Relaxed structures from a DFT study of SiMe3Cl adsorbed on bare bixbyite In2O3(111)

They can include metastable forms and reference structures, such as a clean host or a free molecule. Learned potentials proposed many of the starting structures, and made any amorphous part.

A slab (C3ClH9In48O72Si), relaxed in r2SCAN+rVV10 with the first 40 atoms held:
134
Lattice="14.3236 0 0 -7.1618 12.4046 0 0 0 29" pbc="T T F"
O -0.072 6.263 5
O 1.769 9.211 5
O -1.705 9.331 5
O 3.417 6.011 5.369
O -3.668 6.436 5.37
O 0.243 12.359 5.369
O 10.505 0.03 5.508
O 8.788 2.981 5.468
O 1.933 3.287 5.507
O 5.347 3.3 5.468
O 7.343 6.12 5.468
O 9.039 9.083 5.508
In -0.003 8.268 5.784
In 6.966 1.944 5.857
In 9.152 5.06 5.857
In 5.36 5.396 5.857
In -1.804 5.543 5.966
In 3.259 8.071 5.965
In -1.462 11.191 5.966
In 10.611 2.016 6.104
In 3.6 2.203 6.105
In 1.517 5.307 6.093
In 7.268 8.181 6.105
In -3.327 8.433 6.094
In 1.802 11.065 6.093
In 0.326 2.225 6.333
In -5.4 11.005 6.333
In 5.066 11.575 6.333
O 1.904 0.682 6.372
O 12.775 1.308 6.37
O 6.798 10.41 6.373
O 5.116 0.781 6.595
O 11.085 4.04 6.595
O 5.277 7.579 6.595
O -0.346 4.232 6.854
O 3.665 9.989 6.854
O -3.326 10.585 6.854
O 1.596 7.308 7.069
O -1.633 7.364 7.07
O 0.03 10.133 7.069
O 7.222 2.196 7.957
O 5.459 5.05 7.958
O 8.807 5.154 7.959
O 10.514 1.814 8.231
O 3.473 2.384 8.233
O 7.491 8.201 8.235
O 1.93 4.868 8.362
O -3.911 8.297 8.376
O 1.978 11.645 8.369
O 0.306 1.985 8.466
O -5.596 11.144 8.471
O 5.281 11.678 8.466
In 2.045 0.832 8.841
In 5.349 1.289 8.754
In 12.578 1.36 8.818
In 10.525 3.989 8.753
In 5.601 7.124 8.757
In 6.852 10.217 8.826
In -0.002 4.135 8.97
In 7.161 4.133 8.974
In -3.583 10.338 8.977
In 3.579 10.336 8.973
In 1.734 6.907 9.122
In -2.045 7.439 9.122
In 0.306 10.455 9.117
In 8.716 1.143 9.191
In 3.793 4.281 9.184
In 8.972 6.979 9.195
O -0.319 6.273 9.493
O 1.876 9 9.473
O -1.569 9.531 9.487
O -1.942 3.399 9.573
O 5.183 9.032 9.581
O -3.252 12.379 9.585
O 6.829 0.063 9.714
O 10.847 5.883 9.716
O 3.805 6.457 9.711
O 5.523 3.107 9.986
O 8.867 3.217 9.991
O 7.104 6.07 9.99
O 1.636 0.928 10.893
O 12.715 0.955 10.867
O 7.131 10.539 10.878
O 0.329 4.016 11.077
O -3.839 10.093 11.101
O 3.493 10.68 11.095
O 3.248 4.216 11.315
O 9.043 0.691 11.353
O 9.204 7.488 11.358
O 1.55 6.961 11.532
In -0.313 6.022 11.64
O -1.898 7.58 11.6
In 2.092 9.094 11.608
In -1.766 9.665 11.62
O 0.36 10.262 11.586
In 7.052 0.086 11.842
In -1.529 2.958 11.829
In 10.726 6.068 11.844
In 3.696 6.238 11.846
In 5.353 9.601 11.854
In -3.839 12.255 11.86
In 11.059 0.192 11.979
In 1.795 2.762 12.021
In 8.623 9.485 11.986
In 8.96 2.871 12.09
In 5.162 3.207 12.085
In 7.352 6.323 12.09
In 7.158 12.403 12.135
O 3.812 8.23 12.441
O -1.884 11.593 12.445
O 6.975 2.146 12.486
O -1.94 4.971 12.452
O 8.976 4.968 12.487
O 5.53 5.285 12.482
O 3.656 1.843 12.617
O 10.904 2.252 12.592
O 6.918 8.316 12.586
O 5.39 11.46 12.946
O 0.044 1.987 12.952
O -5.465 11.351 12.954
Cl 1.487 4.825 14.118
H -1.262 2.651 14.935
H 1.438 1.469 14.975
H -1.52 4.379 15.204
C -1.052 3.48 15.611
H 2.816 2.283 15.741
C 1.742 2.106 15.808
Si 0.775 3.681 15.812
H -1.505 3.269 16.584
H 1.546 1.562 16.738
C 1.214 4.788 17.238
H 0.696 5.746 17.173
H 2.287 4.982 17.28
H 0.921 4.312 18.178

A slab (C3ClH9In48O72Si), relaxed in r2SCAN+rVV10 with the first 40 atoms held:
134
Lattice="14.3236 0 0 -7.1618 12.4046 0 0 0 29" pbc="T T F"
O -0.072 6.263 5
O 1.769 9.211 5
O -1.705 9.331 5
O 3.417 6.011 5.369
O -3.668 6.436 5.37
O 0.243 12.359 5.369
O 10.505 0.03 5.508
O 8.788 2.981 5.468
O 1.933 3.287 5.507
O 5.347 3.3 5.468
O 7.343 6.12 5.468
O 9.039 9.083 5.508
In -0.003 8.268 5.784
In 6.966 1.944 5.857
In 9.152 5.06 5.857
In 5.36 5.396 5.857
In -1.804 5.543 5.966
In 3.259 8.071 5.965
In -1.462 11.191 5.966
In 10.611 2.016 6.104
In 3.6 2.203 6.105
In 1.517 5.307 6.093
In 7.268 8.181 6.105
In -3.327 8.433 6.094
In 1.802 11.065 6.093
In 0.326 2.225 6.333
In -5.4 11.005 6.333
In 5.066 11.575 6.333
O 1.904 0.682 6.372
O 12.775 1.308 6.37
O 6.798 10.41 6.373
O 5.116 0.781 6.595
O 11.085 4.04 6.595
O 5.277 7.579 6.595
O -0.346 4.232 6.854
O 3.665 9.989 6.854
O -3.326 10.585 6.854
O 1.596 7.308 7.069
O -1.633 7.364 7.07
O 0.03 10.133 7.069
O 7.219 2.196 7.959
O 5.451 5.048 7.957
O 8.803 5.148 7.958
O 10.517 1.812 8.234
O 3.473 2.388 8.232
O 7.488 8.2 8.233
O 1.931 4.864 8.369
O -3.913 8.295 8.362
O 1.977 11.639 8.376
O 0.307 1.988 8.466
O -5.598 11.142 8.466
O 5.284 11.676 8.471
In 2.047 0.827 8.818
In 5.351 1.291 8.753
In 12.581 1.358 8.827
In 10.529 3.987 8.756
In 5.601 7.123 8.754
In 6.857 10.213 8.84
In -0.003 4.133 8.973
In 7.158 4.132 8.974
In -3.582 10.335 8.97
In 3.58 10.334 8.977
In 1.737 6.908 9.117
In -2.05 7.445 9.123
In 0.301 10.451 9.121
In 8.717 1.14 9.195
In 3.791 4.28 9.191
In 8.971 6.975 9.184
O -0.308 6.275 9.473
O 1.874 8.993 9.487
O -1.572 9.541 9.493
O -1.934 3.396 9.581
O 5.182 9.027 9.585
O -3.25 12.383 9.573
O 6.83 0.065 9.716
O 10.849 5.876 9.711
O 3.799 6.454 9.714
O 5.512 3.112 9.991
O 8.864 3.213 9.99
O 7.089 6.064 9.986
O 1.629 0.911 10.867
O 12.721 0.956 10.878
O 7.145 10.52 10.893
O 0.339 4.035 11.095
O -3.85 10.107 11.077
O 3.496 10.679 11.101
O 9.187 7.48 11.315
O 9.042 0.685 11.358
O 3.236 4.224 11.353
O -1.911 7.577 11.53
In -0.335 6.042 11.608
O 1.543 6.958 11.586
In 2.089 9.097 11.621
In -1.792 9.659 11.64
O 0.349 10.254 11.601
In 7.052 0.078 11.843
In 10.714 6.08 11.846
In 3.708 6.25 11.842
In -3.838 12.245 11.828
In -1.526 2.963 11.855
In 5.368 9.598 11.86
In 11.062 0.19 11.986
In 1.796 2.727 11.979
In 8.653 9.465 12.02
In 14.322 -0.001 12.136
In 8.959 2.871 12.09
In 5.166 3.205 12.09
In 7.356 6.327 12.085
O -1.943 4.984 12.441
O 3.818 8.235 12.445
O 6.974 2.142 12.487
O 8.972 4.968 12.482
O 5.531 5.287 12.486
O -1.889 11.595 12.451
O 3.657 1.831 12.592
O 10.902 2.251 12.586
O 6.928 8.312 12.616
O 0.066 2.002 12.947
O -5.465 11.368 12.952
O 5.398 11.457 12.954
Cl -3.718 8.703 14.112
H -4.24 12.184 14.934
H 7.726 10.416 14.982
H -2.609 11.54 15.154
C -3.609 11.584 15.59
H 7.754 8.82 15.757
C 8.133 9.842 15.815
Si -4.343 9.9 15.804
H -3.537 12.078 16.564
H 7.766 10.287 16.745
H -2.5 8.947 17.154
C -3.588 8.974 17.228
H -3.952 7.946 17.275
H -3.848 9.467 18.168

A slab (C3ClH9In48O72Si), relaxed in r2SCAN+rVV10 with the first 40 atoms held:
134
Lattice="14.3236 0 0 -7.1618 12.4046 0 0 0 29" pbc="T T F"
O -0.072 6.263 5
O 1.769 9.211 5
O -1.705 9.331 5
O 3.417 6.011 5.369
O -3.668 6.436 5.37
O 0.243 12.359 5.369
O 10.505 0.03 5.508
O 8.788 2.981 5.468
O 1.933 3.287 5.507
O 5.347 3.3 5.468
O 7.343 6.12 5.468
O 9.039 9.083 5.508
In -0.003 8.268 5.784
In 6.966 1.944 5.857
In 9.152 5.06 5.857
In 5.36 5.396 5.857
In -1.804 5.543 5.966
In 3.259 8.071 5.965
In -1.462 11.191 5.966
In 10.611 2.016 6.104
In 3.6 2.203 6.105
In 1.517 5.307 6.093
In 7.268 8.181 6.105
In -3.327 8.433 6.094
In 1.802 11.065 6.093
In 0.326 2.225 6.333
In -5.4 11.005 6.333
In 5.066 11.575 6.333
O 1.904 0.682 6.372
O 12.775 1.308 6.37
O 6.798 10.41 6.373
O 5.116 0.781 6.595
O 11.085 4.04 6.595
O 5.277 7.579 6.595
O -0.346 4.232 6.854
O 3.665 9.989 6.854
O -3.326 10.585 6.854
O 1.596 7.308 7.069
O -1.633 7.364 7.07
O 0.03 10.133 7.069
O 7.215 2.203 7.958
O 5.451 5.051 7.959
O 8.806 5.157 7.957
O 10.518 1.816 8.232
O 3.47 2.386 8.235
O 7.49 8.199 8.232
O 1.927 4.868 8.376
O -3.917 8.296 8.369
O 1.976 11.642 8.362
O 0.303 1.986 8.471
O -5.596 11.139 8.466
O 5.284 11.678 8.466
In 2.044 0.825 8.827
In 5.348 1.288 8.757
In 12.575 1.355 8.841
In 10.528 3.989 8.753
In 5.601 7.121 8.753
In 6.851 10.214 8.817
In -0.005 4.133 8.977
In 7.159 4.136 8.974
In -3.583 10.336 8.973
In 3.577 10.336 8.97
In 1.737 6.914 9.121
In -2.05 7.443 9.118
In 0.308 10.454 9.122
In 8.714 1.145 9.182
In 3.788 4.28 9.195
In 8.971 6.977 9.191
O -0.313 6.28 9.487
O 1.883 8.992 9.492
O -1.574 9.53 9.474
O -1.938 3.399 9.586
O 5.184 9.025 9.572
O -3.257 12.378 9.581
O 6.824 0.066 9.712
O 10.85 5.883 9.714
O 3.8 6.453 9.717
O 5.51 3.117 9.99
O 8.866 3.232 9.985
O 7.099 6.071 9.99
O 1.626 0.906 10.878
O 12.697 0.952 10.894
O 7.134 10.534 10.866
O 0.335 4.032 11.102
O -3.838 10.089 11.095
O 3.512 10.681 11.079
O 9.045 0.708 11.309
O 3.232 4.226 11.358
O 9.2 7.486 11.352
O 0.355 10.266 11.537
In -0.33 6.043 11.62
O 1.542 6.97 11.6
O -1.91 7.585 11.586
In 2.098 9.12 11.638
In -1.763 9.67 11.609
In 7.071 0.082 11.848
In 10.719 6.064 11.842
In 3.702 6.255 11.845
In 5.36 9.601 11.829
In -1.537 2.953 11.86
In -3.834 12.24 11.854
In 11.028 0.174 12.021
In 1.793 2.725 11.986
In 8.623 9.481 11.979
In 8.96 2.868 12.082
In 5.167 3.205 12.09
In 7.353 6.324 12.09
In 7.16 12.401 12.136
O -1.941 4.977 12.446
O -1.875 11.592 12.44
O 6.977 2.147 12.482
O 8.973 4.968 12.486
O 5.528 5.289 12.486
O 3.822 8.239 12.451
O 3.658 1.833 12.587
O 10.894 2.247 12.616
O 6.917 8.317 12.591
O -5.463 11.343 12.946
O 0.058 1.996 12.955
O 5.414 11.447 12.953
Cl 2.217 11.37 14.131
H 12.393 0.576 14.932
H 5.308 10.026 14.954
H 10.983 1.484 15.502
H 3.987 9.03 15.597
C 11.635 0.635 15.715
C 4.583 9.929 15.763
Si 3.538 11.451 15.842
H 12.143 0.828 16.665
H 5.126 9.81 16.705
H 1.674 12.297 17.232
H 1.734 10.53 17.266
C 2.343 11.436 17.265
H 2.893 11.472 18.209

A slab (C3ClH9In48O72Si), relaxed in r2SCAN+rVV10 with the first 40 atoms held:
134
Lattice="14.3236 0 0 -7.1618 12.4046 0 0 0 29" pbc="T T F"
O -0.072 6.263 5
O 1.769 9.211 5
O -1.705 9.331 5
O 3.417 6.011 5.369
O -3.668 6.436 5.37
O 0.243 12.359 5.369
O 10.505 0.03 5.508
O 8.788 2.981 5.468
O 1.933 3.287 5.507
O 5.347 3.3 5.468
O 7.343 6.12 5.468
O 9.039 9.083 5.508
In -0.003 8.268 5.784
In 6.966 1.944 5.857
In 9.152 5.06 5.857
In 5.36 5.396 5.857
In -1.804 5.543 5.966
In 3.259 8.071 5.965
In -1.462 11.191 5.966
In 10.611 2.016 6.104
In 3.6 2.203 6.105
In 1.517 5.307 6.093
In 7.268 8.181 6.105
In -3.327 8.433 6.094
In 1.802 11.065 6.093
In 0.326 2.225 6.333
In -5.4 11.005 6.333
In 5.066 11.575 6.333
O 1.904 0.682 6.372
O 12.775 1.308 6.37
O 6.798 10.41 6.373
O 5.116 0.781 6.595
O 11.085 4.04 6.595
O 5.277 7.579 6.595
O -0.346 4.232 6.854
O 3.665 9.989 6.854
O -3.326 10.585 6.854
O 1.596 7.308 7.069
O -1.633 7.364 7.07
O 0.03 10.133 7.069
O 7.218 2.195 7.959
O 5.444 5.045 7.954
O 8.804 5.147 7.957
O 10.518 1.815 8.235
O 3.47 2.384 8.234
O 7.484 8.2 8.231
O 1.928 4.865 8.37
O -3.914 8.297 8.358
O 1.978 11.642 8.373
O 0.308 1.987 8.468
O -5.597 11.139 8.468
O 5.284 11.676 8.471
In 2.046 0.824 8.827
In 5.347 1.287 8.755
In 12.582 1.357 8.831
In 10.531 3.991 8.76
In 5.596 7.122 8.75
In 6.857 10.213 8.839
In -0.004 4.133 8.975
In 7.154 4.129 8.97
In -3.585 10.334 8.976
In 3.579 10.336 8.975
In 1.733 6.908 9.117
In -2.054 7.442 9.12
In 0.305 10.455 9.119
In 8.719 1.144 9.194
In 3.788 4.279 9.191
In 8.968 6.973 9.173
O -0.313 6.279 9.479
O 1.875 8.994 9.484
O -1.569 9.537 9.485
O -1.934 3.396 9.582
O 5.18 9.027 9.584
O -3.252 12.376 9.579
O 6.831 0.066 9.716
O 10.851 5.881 9.72
O 3.795 6.455 9.713
O 5.509 3.111 9.99
O 8.864 3.217 9.989
O 7.076 6.056 9.977
O 1.628 0.906 10.876
O 12.722 0.956 10.883
O 7.142 10.521 10.892
O 0.337 4.038 11.098
O -3.839 10.093 11.096
O 3.496 10.681 11.098
O 9.16 7.483 11.279
O 9.045 0.691 11.356
O 3.233 4.226 11.351
In -0.341 6.044 11.613
O 1.538 6.96 11.587
O -1.913 7.591 11.56
In 2.09 9.097 11.618
In -1.771 9.672 11.623
O 0.359 10.263 11.588
In 7.053 0.089 11.844
In 3.702 6.251 11.84
In 5.363 9.6 11.847
In -1.528 2.967 11.857
In 10.704 6.11 11.863
In -3.841 12.242 11.854
In 11.062 0.192 11.987
In 1.795 2.726 11.981
In 8.648 9.464 12.017
In 8.963 2.879 12.087
In 5.165 3.21 12.089
In 7.352 6.326 12.067
In 7.162 12.401 12.154
O -1.953 4.99 12.438
O 3.816 8.236 12.447
O -1.882 11.598 12.446
O 6.978 2.153 12.485
O 8.969 4.976 12.49
O 5.527 5.292 12.49
O 3.659 1.836 12.588
O 10.901 2.253 12.592
O 6.915 8.311 12.618
O 0.062 2.004 12.949
O -5.463 11.356 12.957
O 5.394 11.451 12.957
Cl -4.115 8.219 14.206
H 6.878 6.89 14.776
H 7.106 9.73 14.867
H 8.28 5.812 15.028
C 7.697 6.633 15.454
H -5.859 10.586 15.595
C 7.804 9.725 15.708
Si 8.737 8.135 15.783
H 7.253 6.276 16.387
H 7.224 9.847 16.627
H -3.947 7.037 17.271
C -4.545 7.949 17.308
H -3.871 8.798 17.434
H 9.134 7.895 18.189

A slab (C3ClH9In48O72Si), relaxed in r2SCAN+rVV10 with the first 40 atoms held:
134
Lattice="14.3236 0 0 -7.1618 12.4046 0 0 0 29" pbc="T T F"
O -0.072 6.263 5
O 1.769 9.211 5
O -1.705 9.331 5
O 3.417 6.011 5.369
O -3.668 6.436 5.37
O 0.243 12.359 5.369
O 10.505 0.03 5.508
O 8.788 2.981 5.468
O 1.933 3.287 5.507
O 5.347 3.3 5.468
O 7.343 6.12 5.468
O 9.039 9.083 5.508
In -0.003 8.268 5.784
In 6.966 1.944 5.857
In 9.152 5.06 5.857
In 5.36 5.396 5.857
In -1.804 5.543 5.966
In 3.259 8.071 5.965
In -1.462 11.191 5.966
In 10.611 2.016 6.104
In 3.6 2.203 6.105
In 1.517 5.307 6.093
In 7.268 8.181 6.105
In -3.327 8.433 6.094
In 1.802 11.065 6.093
In 0.326 2.225 6.333
In -5.4 11.005 6.333
In 5.066 11.575 6.333
O 1.904 0.682 6.372
O 12.775 1.308 6.37
O 6.798 10.41 6.373
O 5.116 0.781 6.595
O 11.085 4.04 6.595
O 5.277 7.579 6.595
O -0.346 4.232 6.854
O 3.665 9.989 6.854
O -3.326 10.585 6.854
O 1.596 7.308 7.069
O -1.633 7.364 7.07
O 0.03 10.133 7.069
O 7.239 2.188 7.946
O 5.474 5.051 7.949
O 8.809 5.154 7.954
O 10.526 1.813 8.233
O 3.472 2.375 8.229
O 7.487 8.198 8.231
O 1.925 4.865 8.349
O -3.913 8.302 8.379
O 1.977 11.652 8.357
O 0.306 1.986 8.473
O -5.598 11.169 8.478
O 5.284 11.686 8.474
In 10.522 3.995 8.742
In 5.35 1.285 8.753
In 12.582 1.361 8.806
In 5.584 7.118 8.775
In 6.854 10.208 8.798
In 2.038 0.856 8.89
In 0.015 4.129 8.978
In 7.173 4.127 8.969
In -3.59 10.345 8.983
In 3.571 10.336 8.963
In 3.815 4.291 9.137
In 1.743 6.906 9.128
In -2.041 7.434 9.124
In 0.304 10.455 9.114
In 8.716 1.142 9.183
In 8.969 6.98 9.19
O -0.333 6.231 9.497
O 1.876 9.013 9.451
O -1.577 9.534 9.484
O -1.942 3.4 9.562
O 5.182 9.04 9.567
O -3.278 12.397 9.624
O 6.824 0.057 9.711
O 10.843 5.881 9.713
O 3.8 6.454 9.736
O 5.571 3.08 9.964
O 8.884 3.213 9.986
O 7.112 6.068 9.98
O 7.15 10.505 10.846
O 12.766 0.996 10.891
O 1.589 1.011 10.973
O 0.296 3.944 11.137
O -3.842 10.1 11.111
O 3.493 10.682 11.081
O 3.296 4.147 11.171
O 9.056 0.688 11.341
O 1.512 6.987 11.439
O 9.198 7.486 11.352
O -1.9 7.58 11.589
In 2.092 9.088 11.589
In -1.765 9.664 11.62
O 0.361 10.264 11.573
In -0.306 6.018 11.654
In 7.059 0.076 11.84
In -1.598 2.999 11.767
In 10.714 6.084 11.839
In 5.341 9.549 11.822
In 3.594 6.152 11.939
In -3.835 12.268 11.883
In 11.066 0.18 11.96
In 8.628 9.466 11.985
In 7.166 12.344 12.048
In 1.873 2.864 12.098
In 8.954 2.868 12.085
In 5.182 3.201 12.056
In 7.328 6.305 12.085
O -1.954 4.98 12.434
O 3.793 8.201 12.407
O -1.881 11.589 12.447
O 6.987 2.13 12.481
O 8.975 4.964 12.472
O 5.524 5.263 12.454
O 3.68 1.84 12.628
O 10.909 2.239 12.588
O 6.918 8.307 12.578
O -5.481 11.355 12.944
O 5.414 11.435 12.879
O -0.016 1.983 13.148
Cl 2.126 4.934 13.809
Si -0.154 2.016 14.841
H -1.816 3.84 14.909
H 11.957 0.937 15.052
H -0.189 4.508 15.094
H 6.061 12.115 15.133
H 1.876 0.67 15.159
H 2.289 2.388 15.234
C 12.963 0.728 15.427
C -0.834 3.671 15.358
C 1.54 1.647 15.518
H -0.964 3.678 16.445
H 12.921 0.775 16.52
H 1.512 1.609 16.61

A slab (C3ClH9In48O72Si), relaxed in r2SCAN+rVV10 with the first 40 atoms held:
134
Lattice="14.3236 0 0 -7.1618 12.4046 0 0 0 29" pbc="T T F"
O -0.072 6.263 5
O 1.769 9.211 5
O -1.705 9.331 5
O 3.417 6.011 5.369
O -3.668 6.436 5.37
O 0.243 12.359 5.369
O 10.505 0.03 5.508
O 8.788 2.981 5.468
O 1.933 3.287 5.507
O 5.347 3.3 5.468
O 7.343 6.12 5.468
O 9.039 9.083 5.508
In -0.003 8.268 5.784
In 6.966 1.944 5.857
In 9.152 5.06 5.857
In 5.36 5.396 5.857
In -1.804 5.543 5.966
In 3.259 8.071 5.965
In -1.462 11.191 5.966
In 10.611 2.016 6.104
In 3.6 2.203 6.105
In 1.517 5.307 6.093
In 7.268 8.181 6.105
In -3.327 8.433 6.094
In 1.802 11.065 6.093
In 0.326 2.225 6.333
In -5.4 11.005 6.333
In 5.066 11.575 6.333
O 1.904 0.682 6.372
O 12.775 1.308 6.37
O 6.798 10.41 6.373
O 5.116 0.781 6.595
O 11.085 4.04 6.595
O 5.277 7.579 6.595
O -0.346 4.232 6.854
O 3.665 9.989 6.854
O -3.326 10.585 6.854
O 1.596 7.308 7.069
O -1.633 7.364 7.07
O 0.03 10.133 7.069
O 8.8 5.175 7.945
O 7.212 2.205 7.954
O 5.459 5.055 7.954
O 10.525 1.824 8.23
O 3.471 2.379 8.24
O 7.491 8.2 8.226
O 1.975 11.64 8.34
O 1.925 4.865 8.389
O -3.924 8.293 8.359
O 0.295 1.988 8.478
O -5.604 11.147 8.468
O 5.287 11.685 8.474
In 10.512 3.999 8.738
In 2.038 0.829 8.822
In 5.364 1.268 8.783
In 5.601 7.128 8.752
In 6.844 10.204 8.797
In 12.564 1.347 8.858
In -0.001 4.133 8.974
In 7.161 4.142 8.969
In -3.591 10.332 8.97
In 3.57 10.342 8.977
In 1.745 6.923 9.125
In -2.05 7.442 9.115
In 0.303 10.46 9.129
In 8.706 1.146 9.162
In 3.806 4.285 9.174
In 8.969 6.979 9.185
O -1.597 9.527 9.45
O -0.309 6.26 9.499
O 1.902 8.989 9.492
O -1.944 3.41 9.573
O 5.184 9.029 9.566
O -3.285 12.385 9.598
O 10.856 5.883 9.711
O 3.807 6.452 9.709
O 6.833 0.064 9.755
O 5.512 3.12 9.98
O 8.868 3.278 9.968
O 7.098 6.08 9.987
O 7.142 10.508 10.845
O 1.579 0.936 10.894
O 12.726 0.994 10.945
O 0.297 3.966 11.145
O -3.841 10.091 11.095
O 3.531 10.688 11.085
O 9.112 0.778 11.205
O 3.252 4.243 11.326
O 9.202 7.495 11.339
O 0.337 10.21 11.437
In -0.323 6.06 11.63
O 1.55 6.955 11.599
O -1.911 7.587 11.576
In -1.762 9.679 11.591
In 2.104 9.146 11.657
In -1.636 2.997 11.767
In 10.718 6.084 11.837
In 3.717 6.261 11.84
In 5.353 9.6 11.845
In -3.796 12.237 11.849
In 1.86 2.76 11.902
In 7.225 0.012 11.967
In 8.63 9.475 11.979
In 7.145 12.337 12.049
In 10.963 0.151 12.147
In 8.963 2.872 12.062
In 5.216 3.191 12.081
In 7.358 6.322 12.087
O -1.933 4.993 12.449
O 3.822 8.237 12.441
O -1.841 11.595 12.42
O 7.004 2.138 12.468
O 8.986 4.979 12.478
O 5.536 5.28 12.475
O 3.658 1.843 12.569
O 10.9 2.275 12.633
O 6.924 8.317 12.581
O -5.462 11.369 12.915
O 5.441 11.457 12.951
O 0.087 2.003 13.084
Cl 1.844 11.688 13.822
H 1.386 4.393 14.405
Si 0.155 2.249 14.749
H 2.524 3.041 14.669
H -1.659 3.946 14.82
C 1.564 3.472 14.976
H 12.035 2.329 15.104
H 1.418 0.171 15.203
C -1.448 2.994 15.316
H 6.847 12.335 15.396
C 0.503 0.632 15.583
H 1.677 3.778 16.02
H -1.423 3.172 16.395
H 0.597 0.758 16.665
